Relaxed structures: Cu3Au(111) on YOF(0001) (rhombohedral oxyfluoride structure)

The metal film is strained to fit the substrate, and the learned potential PET-MAD placed it. DFT then relaxed the substrate's upper half and the film's two nearest planes, with the rest of the film rigid.

The substrate's slab alone (28 F, 28 O and 28 Y atoms), relaxed in r2SCAN+rVV10:
84
Lattice="-1.893 9.8363 0 -7.572 -6.5575 0 0 0 31.6414" pbc="T T F"
F -5.68 -3.28 5.5
F -7.573 -0.001 5.5
F -3.787 -0.001 5.5
F -0.001 -0.001 5.5
F -5.68 3.277 5.5
F -1.894 3.277 5.5
F -3.787 6.556 5.5
Y -7.572 -2.187 6.562
Y -3.787 -2.187 6.562
Y -5.679 1.092 6.562
Y -1.893 1.092 6.562
Y -7.572 4.37 6.562
Y -3.787 4.37 6.562
Y -1.893 7.649 6.562
O -7.573 -4.373 7.127
O -5.68 -1.094 7.127
O -1.894 -1.094 7.127
O -7.573 2.185 7.127
O -3.787 2.185 7.127
O -5.68 5.463 7.127
O -1.894 5.463 7.127
O -7.572 -2.187 8.813
O -3.786 -2.187 8.813
O -5.679 1.092 8.813
O -1.893 1.092 8.813
O -7.572 4.371 8.813
O -3.786 4.371 8.813
O -1.893 7.65 8.813
Y -7.572 -4.372 9.375
Y -5.679 -1.094 9.375
Y -1.893 -1.094 9.375
Y -7.572 2.185 9.375
Y -3.786 2.185 9.375
Y -5.679 5.464 9.375
Y -1.893 5.464 9.375
F -5.679 -3.279 10.426
F -7.572 0 10.426
F -3.786 0 10.426
F 0 0 10.426
F -5.679 3.279 10.426
F -1.893 3.279 10.426
F -3.786 6.557 10.426
F -7.572 -4.372 11.783
F -5.679 -1.093 11.783
F -1.893 -1.093 11.783
F -7.572 2.186 11.783
F -3.786 2.186 11.783
F -5.679 5.465 11.783
F -1.893 5.465 11.783
Y -5.679 -3.28 12.832
Y -7.572 -0.001 12.832
Y -3.786 -0.001 12.832
Y 0 -0.001 12.832
Y -5.679 3.278 12.832
Y -1.893 3.278 12.832
Y -3.786 6.557 12.832
O -7.572 -2.187 13.394
O -3.787 -2.187 13.394
O -5.68 1.092 13.394
O -1.893 1.092 13.394
O -7.572 4.371 13.394
O -3.787 4.371 13.394
O -1.893 7.65 13.394
O -5.68 -3.28 15.077
O -7.573 -0.001 15.077
O -3.787 -0.001 15.077
O -0.001 -0.001 15.077
O -5.68 3.278 15.077
O -1.894 3.278 15.077
O -3.787 6.556 15.077
Y -7.573 -2.187 15.643
Y -3.787 -2.187 15.643
Y -5.68 1.092 15.643
Y -1.894 1.092 15.643
Y -7.573 4.371 15.643
Y -3.787 4.371 15.643
Y -1.894 7.649 15.643
F -7.573 -4.373 16.704
F -5.68 -1.094 16.704
F -1.894 -1.094 16.704
F -7.573 2.185 16.704
F -3.787 2.185 16.704
F -5.68 5.464 16.704
F -1.894 5.464 16.704

The strained film alone (16 Au and 48 Cu atoms), relaxed in r2SCAN+rVV10:
64
Lattice="-1.893 9.8363 0 -7.572 -6.5575 0 0 0 31.6414" pbc="T T F"
Au -6.834 -3.538 18.759
Au -3.048 -0.259 18.759
Au -7.78 1.381 18.759
Au -3.994 4.659 18.759
Cu -4.953 -1.884 18.871
Cu -7.288 -1.075 18.871
Cu -5.42 0.544 18.871
Cu -1.167 1.395 18.871
Cu -3.502 2.204 18.871
Cu -5.899 3.034 18.871
Cu -8.234 3.844 18.871
Cu -1.634 3.823 18.871
Cu -6.367 5.462 18.871
Cu -2.113 6.313 18.871
Cu -4.448 7.122 18.871
Cu -2.58 8.741 18.871
Cu -5.887 -4.625 21.048
Cu -6.359 -2.172 21.049
Cu -2.101 -1.346 21.047
Cu -4.461 -0.528 21.047
Cu -6.834 0.293 21.047
Cu -2.573 1.107 21.049
Cu -7.306 2.746 21.049
Cu -0.675 2.75 21.047
Cu -3.048 3.572 21.048
Cu -5.408 4.39 21.047
Cu -3.52 6.025 21.049
Cu -1.622 7.668 21.047
Au -3.992 -2.988 21.088
Au -0.206 0.291 21.088
Au -4.938 1.93 21.088
Au -1.152 5.209 21.088
Cu -7.301 -4.897 23.278
Cu -5.409 -3.257 23.278
Cu -7.775 -2.438 23.278
Cu -3.515 -1.618 23.278
Au -5.882 -0.798 23.279
Cu -8.248 0.021 23.278
Cu -1.623 0.021 23.278
Cu -3.989 0.841 23.278
Cu -6.355 1.661 23.278
Cu -8.721 2.48 23.278
Au -2.096 2.48 23.279
Cu -4.462 3.3 23.278
Au -6.828 4.12 23.279
Cu -2.569 4.94 23.278
Cu -4.935 5.759 23.278
Au -3.042 7.399 23.279
Au -6.828 -3.531 25.424
Cu -4.935 -1.891 25.424
Cu -7.301 -1.072 25.424
Au -3.042 -0.252 25.424
Cu -5.408 0.568 25.424
Au -7.775 1.388 25.424
Cu -1.149 1.388 25.424
Cu -3.516 2.207 25.424
Cu -5.882 3.027 25.424
Cu -8.248 3.847 25.424
Cu -1.622 3.847 25.424
Au -3.989 4.666 25.424
Cu -6.355 5.486 25.424
Cu -2.096 6.306 25.424
Cu -4.462 7.125 25.424
Cu -2.569 8.765 25.424
